Relaxed surfaces of Ti6B11Tl (R-3m)

Miller indices refer to the conventional cell with roughly a = 3.0 Å, c = 128.9 Å. A slab's termination, or an adsorbate's site, needn't be the most stable one. Unless it was free, the lattice is the bulk crystal's, which may come from another functional.

A (01-18) slab (88 B, 48 Ti and 8 Tl atoms), relaxed in r2SCAN with the first 79 atoms held:
144
Lattice="3.0424 0 0 0 43.5889 0 0 0 29.0776" pbc="T T F"
B 1.521 7.111 11.844
Ti 0 2.209 11.934
Ti 1.521 29.515 11.944
B 0 34.412 11.854
B 0 13.62 12.017
B 0 24.599 12.031
B 1.521 40.899 12.023
B 1.521 10.285 12.363
B 0 37.585 12.372
B 1.521 0.483 12.542
Ti 0 5.385 12.452
Ti 1.521 32.683 12.461
B 0 27.782 12.551
B 1.521 13.469 12.883
B 1.521 24.448 12.896
B 0 40.757 12.89
Ti 0 8.552 12.97
Ti 1.521 35.858 12.98
B 1.521 3.656 13.06
B 0 30.956 13.069
B 0 0.341 13.408
B 1.521 27.639 13.417
Ti 0 11.738 13.49
Tl 1.521 17.373 13.52
Ti 0 22.804 13.517
Ti 1.521 39.029 13.498
B 1.521 6.829 13.578
B 0 34.129 13.587
B 0 3.514 13.926
B 1.521 30.814 13.936
Ti 0 14.839 13.996
Tl 1.521 20.27 13.994
Ti 0 25.905 14.024
Ti 1.521 42.203 14.016
B 1.521 10.004 14.097
B 0 37.302 14.106
B 0 6.687 14.445
Ti 1.521 1.785 14.534
Ti 0 29.091 14.544
B 1.521 33.987 14.454
B 1.521 13.195 14.618
B 1.521 24.174 14.631
B 0 40.474 14.624
B 0 9.861 14.963
B 1.521 37.16 14.972
B 0 0.058 15.142
Ti 1.521 4.96 15.053
Ti 0 32.258 15.062
B 1.521 27.357 15.151
B 0 13.044 15.483
B 0 24.023 15.496
B 1.521 40.333 15.491
Ti 1.521 8.128 15.57
Ti 0 35.433 15.58
B 0 3.231 15.66
B 1.521 30.532 15.67
B 0 27.214 16.018
B 1.521 43.505 16.009
Ti 1.521 11.313 16.09
Tl 0 16.948 16.121
Ti 1.521 22.379 16.118
Ti 0 38.604 16.098
B 0 6.404 16.178
B 1.521 33.705 16.188
B 1.521 3.089 16.527
B 0 30.389 16.536
Ti 1.521 14.414 16.597
Tl 0 19.845 16.594
Ti 1.521 25.48 16.624
Ti 0 41.778 16.616
B 0 9.579 16.697
B 1.521 36.877 16.706
B 1.521 6.262 17.045
Ti 0 1.36 17.134
Ti 1.521 28.666 17.145
B 0 33.563 17.055
B 0 12.77 17.218
B 0 23.749 17.232
B 1.521 40.05 17.224
B 0 28.53 7.657
B 1.521 28.453 8.156
B 0 34.934 8.687
Ti 0 26.673 8.922
B 1.521 34.851 9.203
Ti 0 29.892 9.431
B 1.521 25.082 9.52
Ti 0 33.106 9.94
B 1.521 28.173 9.952
B 0 24.8 10.221
Tl 0 17.636 10.504
B 1.521 31.38 10.456
Ti 0 36.266 10.453
Tl 0 20.666 10.671
B 0 28.041 10.827
Ti 1.521 23.233 10.953
B 1.521 34.557 10.989
Ti 0 39.445 11.051
B 0 7.229 11.262
B 0 31.239 11.316
Ti 1.521 15.121 11.421
Ti 1.521 26.329 11.475
B 1.521 37.759 11.5
Ti 0 42.61 11.553
B 0 10.388 11.772
B 1.521 9.436 17.533
Ti 0 4.561 17.642
Ti 1.521 31.841 17.578
B 0 36.712 17.571
B 1.521 43.234 17.751
B 1.521 23.484 18.03
B 1.521 12.632 18.078
Ti 1.521 34.994 18.084
B 0 39.908 18.098
Ti 0 7.722 18.154
B 1.521 2.841 18.264
B 0 30.112 18.336
Ti 0 10.882 18.636
B 0 43.094 18.621
Ti 0 22.038 18.683
Ti 1.521 38.158 18.66
B 1.521 6.016 18.78
B 1.521 30.038 18.861
B 0 2.718 19.133
Ti 0 13.981 19.166
Ti 1.521 41.369 19.179
B 1.521 9.192 19.276
B 0 36.353 19.348
Tl 1.521 16.528 19.451
Tl 1.521 19.546 19.6
Ti 1.521 0.995 19.708
B 0 5.897 19.653
B 1.521 12.403 19.889
B 1.521 36.315 19.878
B 0 39.615 19.88
Ti 1.521 4.192 20.169
B 0 9.034 20.152
B 1.521 39.514 20.417
B 0 42.813 20.404
Ti 1.521 7.359 20.609
B 0 12.103 20.604
B 0 2.496 20.929
B 1.521 42.737 20.943
Ti 1.521 10.535 21.121
B 1.521 2.365 21.444

A (0 1 -1 17) slab (110 B, 60 Ti and 10 Tl atoms), relaxed in r2SCAN with the first 68 atoms held:
180
Lattice="3.0424 0 0 1.5212 45.5362 0 0 0 27.3773" pbc="T T F"
Ti 3.042 17.174 11.432
B 3.042 22.314 11.356
B 1.521 35.902 11.424
B 3.042 39.227 11.648
B 1.521 15.365 11.733
Ti 3.042 34.096 11.727
B 3.042 28.964 11.805
Ti 1.521 5.413 11.998
Tl 3.042 7.99 11.963
B 1.521 32.289 12.029
B 1.521 0.342 12.097
Ti 1.521 27.159 12.108
B 1.521 22.026 12.186
B 3.042 3.687 12.328
B 3.042 25.352 12.41
Ti 1.521 44.067 12.398
Ti 3.042 20.224 12.49
B 1.521 38.939 12.478
B 3.042 15.068 12.56
B 3.042 42.265 12.702
B 1.521 18.412 12.791
Ti 3.042 37.132 12.78
Tl 3.042 10.764 12.925
Ti 1.521 13.342 12.89
B 3.042 32.001 12.859
B 1.521 35.326 13.083
B 1.521 3.389 13.155
B 1.521 25.063 13.24
Ti 1.521 30.195 13.162
Ti 3.042 1.58 13.457
Ti 3.042 23.256 13.542
B 3.042 28.389 13.464
B 1.521 41.976 13.532
B 3.042 18.123 13.62
B 1.521 21.451 13.845
Ti 3.042 40.171 13.835
B 3.042 45.304 13.757
Ti 1.521 16.31 13.921
B 3.042 35.038 13.913
B 1.521 38.363 14.137
B 3.042 14.501 14.222
Ti 1.521 33.232 14.216
B 1.521 28.1 14.294
Ti 3.042 4.549 14.487
Tl 1.521 7.127 14.452
B 3.042 31.426 14.518
Ti 3.042 26.295 14.597
B 1.521 45.015 14.586
B 3.042 21.162 14.675
B 1.521 2.823 14.818
B 1.521 24.488 14.9
Ti 3.042 43.203 14.887
B 1.521 14.204 15.049
Ti 1.521 19.36 14.979
B 3.042 38.075 14.967
B 1.521 41.401 15.192
B 3.042 17.548 15.28
B 1.521 31.137 15.348
Ti 1.521 36.268 15.269
Tl 1.521 9.9 15.415
Ti 3.042 12.478 15.38
B 3.042 2.526 15.644
B 3.042 34.462 15.572
B 3.042 24.199 15.729
Ti 3.042 29.331 15.651
Ti 1.521 0.716 15.946
B 1.521 27.525 15.954
B 3.042 41.112 16.021
Tl 3.042 12.74 6.881
B 3.042 5.243 7.61
Ti 3.042 21.818 7.654
B 3.042 26.933 7.695
B 1.521 20.19 7.901
Ti 3.042 38.741 7.939
B 3.042 33.59 7.97
B 3.042 43.839 7.989
B 1.521 5.077 8.092
Ti 1.521 14.959 8.076
B 1.521 26.751 8.181
Ti 1.521 31.957 8.23
B 1.521 37.154 8.183
B 1.521 43.66 8.476
Ti 3.042 3.201 8.555
B 3.042 19.793 8.578
Ti 3.042 24.91 8.644
B 3.042 30.228 8.573
B 1.521 1.545 8.868
B 1.521 23.129 8.852
B 3.042 36.717 8.852
Ti 3.042 41.819 8.937
Tl 1.521 8.928 9.029
Ti 1.521 18.055 9.014
B 1.521 40.047 9.148
B 3.042 16.267 9.226
Ti 1.521 34.904 9.19
B 1.521 29.863 9.256
Ti 3.042 6.304 9.504
B 3.042 1.194 9.567
Ti 3.042 28.056 9.617
B 3.042 33.132 9.596
B 3.042 22.849 9.688
B 1.521 4.532 9.819
Tl 1.521 11.81 9.844
B 1.521 26.213 9.907
Ti 3.042 44.945 9.92
Ti 1.521 21.074 10.044
B 3.042 39.761 9.981
B 1.521 15.982 10.076
B 1.521 43.115 10.2
Ti 3.042 14.261 10.349
B 3.042 19.266 10.311
Ti 1.521 37.982 10.336
B 1.521 32.856 10.403
B 3.042 36.157 10.571
B 3.042 4.255 10.664
B 3.042 25.921 10.741
Ti 3.042 31.062 10.724
Ti 1.521 2.448 11.017
B 1.521 29.265 10.97
B 3.042 42.827 11.034
B 1.521 18.98 11.133
Ti 1.521 24.101 11.051
B 3.042 0.635 11.273
Ti 1.521 41.016 11.348
Ti 1.521 22.411 16.029
B 1.521 17.256 16.104
B 1.521 44.447 16.245
B 3.042 20.6 16.343
Ti 1.521 39.326 16.326
Ti 3.042 15.443 16.361
B 1.521 34.162 16.407
B 3.042 37.506 16.637
B 1.521 13.636 16.714
Ti 3.042 32.365 16.653
B 3.042 27.27 16.806
Ti 1.521 3.629 17.028
Ti 1.521 25.444 17.042
B 1.521 30.571 16.975
B 3.042 44.161 17.067
B 1.521 20.312 17.178
B 3.042 1.909 17.301
Ti 1.521 42.353 17.334
B 3.042 23.665 17.396
Tl 3.042 6.08 17.533
Ti 3.042 18.482 17.457
B 1.521 37.213 17.47
B 3.042 13.358 17.558
B 3.042 40.578 17.69
B 1.521 16.696 17.81
B 3.042 30.294 17.781
Ti 3.042 35.371 17.76
Ti 1.521 11.587 17.873
B 1.521 33.564 18.122
B 1.521 1.624 18.152
B 1.521 23.379 18.229
Ti 1.521 28.523 18.187
Tl 3.042 8.962 18.348
Ti 3.042 21.608 18.44
Ti 1.521 45.371 18.363
B 3.042 16.346 18.509
B 3.042 26.71 18.526
B 1.521 40.298 18.525
Ti 3.042 38.516 18.733
Ti 1.521 14.689 18.822
B 3.042 33.198 18.804
B 3.042 43.634 18.799
B 1.521 19.767 18.901
Ti 1.521 31.47 19.147
B 1.521 26.273 19.194
B 1.521 36.675 19.196
Ti 3.042 2.932 19.302
B 3.042 12.813 19.285
B 3.042 19.588 19.389
Ti 3.042 24.686 19.438
B 3.042 29.836 19.407
B 1.521 43.236 19.476
B 3.042 36.494 19.682
Ti 3.042 41.609 19.723
B 1.521 12.647 19.767
Tl 1.521 5.15 20.496

A (10-17) slab (88 B, 48 Ti and 8 Tl atoms), relaxed in r2SCAN with the first 86 atoms held:
144
Lattice="3.0424 0 0 -1.5212 43.4559 0 0 0 29.2763" pbc="T T F"
B 1.521 8.927 11.535
B 0 39.404 11.615
B 1.521 32.915 11.655
Ti 0 0.846 11.802
B 0 12.234 11.949
Ti 0 24.897 11.914
B 1.521 5.744 11.99
Ti 1.521 17.068 12.146
B 1.521 29.731 12.11
B 0 36.221 12.07
Ti 1.521 41.119 12.257
B 1.521 2.561 12.444
B 0 9.05 12.404
B 0 33.038 12.525
Ti 1.521 13.957 12.59
B 1.521 26.538 12.567
Ti 1.521 37.938 12.712
B 0 5.867 12.859
B 0 42.835 12.899
Ti 1.521 10.762 13.047
B 0 29.854 12.98
Tl 1.521 22.622 13.126
B 0 15.685 13.23
Ti 1.521 34.753 13.167
B 0 2.685 13.314
B 0 26.653 13.437
B 0 39.653 13.354
Ti 1.521 7.584 13.501
Tl 1.521 19.716 13.542
Ti 1.521 31.576 13.621
B 0 12.484 13.688
B 0 36.47 13.809
B 1.521 42.959 13.769
Ti 1.521 4.4 13.956
B 0 9.299 14.143
B 1.521 15.8 14.101
Ti 1.521 28.381 14.078
B 1.521 39.776 14.224
B 0 33.288 14.264
Ti 1.521 1.219 14.411
Ti 1.521 25.27 14.522
B 0 6.116 14.598
B 1.521 12.607 14.558
B 0 30.104 14.719
B 1.521 36.594 14.678
Ti 0 17.441 14.754
Ti 0 41.492 14.866
B 1.521 9.423 15.013
B 0 2.934 15.053
B 1.521 33.411 15.133
Ti 0 14.33 15.199
B 0 26.911 15.175
Ti 0 38.311 15.32
B 1.521 6.24 15.467
B 1.521 43.208 15.508
B 1.521 30.226 15.588
Ti 0 11.135 15.655
Tl 0 22.995 15.735
B 1.521 16.058 15.839
Ti 0 35.126 15.775
B 1.521 3.058 15.922
B 1.521 27.025 16.046
B 1.521 40.025 15.962
Ti 0 7.957 16.109
Tl 0 20.088 16.15
Ti 0 31.949 16.229
B 1.521 12.857 16.296
B 1.521 36.843 16.417
B 0 43.332 16.377
Ti 0 4.772 16.564
B 0 16.172 16.71
Ti 0 28.753 16.686
B 1.521 9.672 16.751
B 0 40.149 16.832
B 1.521 33.66 16.872
Ti 0 1.592 17.019
Ti 0 25.642 17.131
B 1.521 6.489 17.206
B 0 12.979 17.166
B 1.521 30.477 17.327
B 0 36.967 17.287
Ti 1.521 17.813 17.362
Ti 1.521 41.864 17.474
B 0 9.796 17.621
B 1.521 3.307 17.661
B 0 33.784 17.742
B 1.521 25.896 7.648
B 0 25.938 8.167
Ti 1.521 30.903 8.565
Ti 1.521 27.67 8.941
B 0 35.806 8.879
B 0 32.439 9.108
Ti 1.521 24.528 9.342
B 1.521 35.885 9.395
B 0 29.396 9.498
Tl 0 22.02 9.819
Ti 0 40.823 9.799
B 1.521 32.669 9.88
B 0 26.168 9.96
B 0 2.28 10.119
Ti 0 37.605 10.184
B 1.521 42.38 10.329
B 1.521 29.499 10.369
B 1.521 2.36 10.639
Tl 0 19.112 10.565
Ti 0 34.356 10.563
B 1.521 39.307 10.736
B 1.521 26.297 10.827
Ti 0 7.312 11.051
Ti 0 31.19 11.065
B 0 42.605 11.108
B 1.521 36.098 11.192
Ti 0 4.07 11.428
B 1.521 12.128 11.371
Ti 0 28.014 11.48
Ti 1.521 14.696 17.796
Ti 1.521 38.64 17.849
B 0 30.582 17.905
B 0 6.613 18.084
B 1.521 0.105 18.168
Ti 1.521 11.521 18.211
Ti 1.521 35.399 18.225
B 0 16.413 18.45
B 0 3.403 18.54
B 0 40.351 18.637
Ti 1.521 8.354 18.714
Tl 1.521 23.598 18.712
B 0 0.33 18.948
B 0 13.212 18.907
Ti 1.521 5.105 19.092
B 1.521 40.43 19.158
B 1.521 16.542 19.316
B 0 10.042 19.396
Ti 1.521 1.887 19.477
Tl 1.521 20.69 19.457
B 1.521 13.314 19.778
B 0 6.825 19.882
Ti 0 18.182 19.935
B 1.521 10.272 20.169
Ti 0 15.04 20.335
B 1.521 6.904 20.397
Ti 0 11.808 20.711
B 1.521 16.773 21.109
B 0 16.814 21.628

A (01-15) slab (88 B, 48 Ti and 8 Tl atoms), relaxed in r2SCAN with the first 74 atoms held:
144
Lattice="3.0424 0 0 1.5212 43.2424 0 0 0 28.3451" pbc="T T F"
Ti 3.042 16.457 11.54
B 1.521 8.435 11.604
B 1.521 25.813 11.612
Ti 3.042 33.908 11.555
B 3.042 1.949 11.824
B 1.521 11.636 11.93
B 1.521 29.022 11.939
Ti 3.042 37.109 11.882
B 3.042 5.147 12.151
Ti 3.042 40.305 12.208
B 1.521 14.853 12.259
B 1.521 32.221 12.266
Ti 1.521 0.262 12.535
B 3.042 8.346 12.477
B 3.042 25.714 12.485
B 1.521 35.419 12.592
B 3.042 11.545 12.804
B 3.042 28.931 12.813
Ti 1.521 3.458 12.861
B 1.521 38.618 12.919
B 3.042 14.754 13.131
B 3.042 32.131 13.14
Ti 1.521 6.659 13.188
Ti 1.521 24.11 13.204
B 1.521 41.815 13.245
Ti 1.521 9.852 13.514
Tl 3.042 18.689 13.533
Ti 1.521 27.236 13.523
B 3.042 35.33 13.466
B 3.042 1.771 13.572
Ti 1.521 13.063 13.842
Tl 3.042 21.61 13.831
B 3.042 38.528 13.793
B 3.042 4.969 13.898
Ti 1.521 30.447 13.851
B 3.042 41.726 14.119
B 3.042 8.168 14.225
Ti 1.521 16.189 14.161
B 3.042 25.545 14.233
Ti 1.521 33.64 14.177
B 1.521 1.682 14.446
Ti 1.521 36.841 14.503
B 3.042 11.368 14.552
B 3.042 28.754 14.561
B 1.521 4.88 14.772
Ti 1.521 40.038 14.83
B 3.042 14.585 14.88
B 3.042 31.954 14.887
B 1.521 8.078 15.098
B 1.521 25.446 15.106
B 3.042 35.152 15.214
Ti 1.521 43.236 15.156
B 1.521 11.278 15.425
B 1.521 28.663 15.434
Ti 3.042 3.19 15.482
B 3.042 38.35 15.54
Ti 3.042 6.391 15.809
B 1.521 14.486 15.753
Ti 3.042 23.843 15.825
B 1.521 31.864 15.761
B 3.042 41.548 15.867
Ti 3.042 9.584 16.135
Ti 3.042 26.969 16.144
B 1.521 35.062 16.087
B 1.521 1.503 16.193
Tl 1.521 18.422 16.154
B 1.521 38.26 16.414
B 1.521 4.702 16.519
Ti 3.042 12.795 16.463
Tl 1.521 21.342 16.452
Ti 3.042 30.18 16.472
B 1.521 41.458 16.74
Ti 3.042 15.921 16.782
Ti 3.042 33.373 16.798
B 1.521 35.917 7.652
B 3.042 35.867 8.173
Ti 1.521 27.721 8.441
Ti 1.521 30.93 8.762
Ti 1.521 34.171 9.008
B 3.042 26.187 9.056
B 3.042 8.675 9.283
B 3.042 29.28 9.315
Ti 1.521 37.357 9.329
B 3.042 32.459 9.625
Ti 1.521 40.58 9.733
B 1.521 8.617 9.804
B 1.521 25.933 9.788
Ti 3.042 0.517 10.047
B 3.042 35.685 9.972
B 1.521 29.175 10.197
B 3.042 38.919 10.281
Ti 3.042 3.696 10.387
Tl 1.521 18.841 10.512
Tl 1.521 21.85 10.462
B 1.521 32.388 10.505
Ti 3.042 6.927 10.64
Ti 3.042 24.4 10.604
B 3.042 42.094 10.61
B 1.521 35.596 10.844
B 1.521 2.033 10.935
Ti 3.042 27.523 10.947
Ti 3.042 10.102 10.964
Ti 3.042 30.706 11.235
B 1.521 38.802 11.155
B 1.521 5.208 11.263
Ti 3.042 13.33 11.379
B 1.521 41.996 11.497
B 1.521 7.903 16.843
B 1.521 25.28 16.898
Ti 3.042 36.556 17.027
B 3.042 1.418 17.074
B 1.521 11.096 17.18
B 1.521 28.444 17.247
B 3.042 4.639 17.397
Ti 3.042 39.751 17.414
B 1.521 14.322 17.5
B 1.521 31.734 17.589
B 3.042 7.818 17.706
B 3.042 25.063 17.699
Ti 3.042 42.975 17.736
B 3.042 28.428 17.803
Ti 1.521 2.959 18.073
B 3.042 10.996 18.053
B 3.042 31.607 18.128
B 1.521 37.993 18.207
Ti 1.521 6.167 18.337
B 3.042 14.26 18.379
Ti 1.521 23.67 18.423
B 1.521 41.273 18.54
Ti 1.521 9.309 18.664
B 3.042 37.987 18.74
B 3.042 1.24 18.871
Ti 1.521 12.544 19.062
B 3.042 41.207 19.086
B 3.042 4.523 19.206
Ti 1.521 15.763 19.307
B 1.521 1.193 19.417
Tl 3.042 18.302 19.493
Tl 3.042 21.29 19.498
B 1.521 4.421 19.728
B 3.042 10.756 19.847
B 3.042 14.163 20.182
B 1.521 10.757 20.376
B 1.521 14.044 20.692
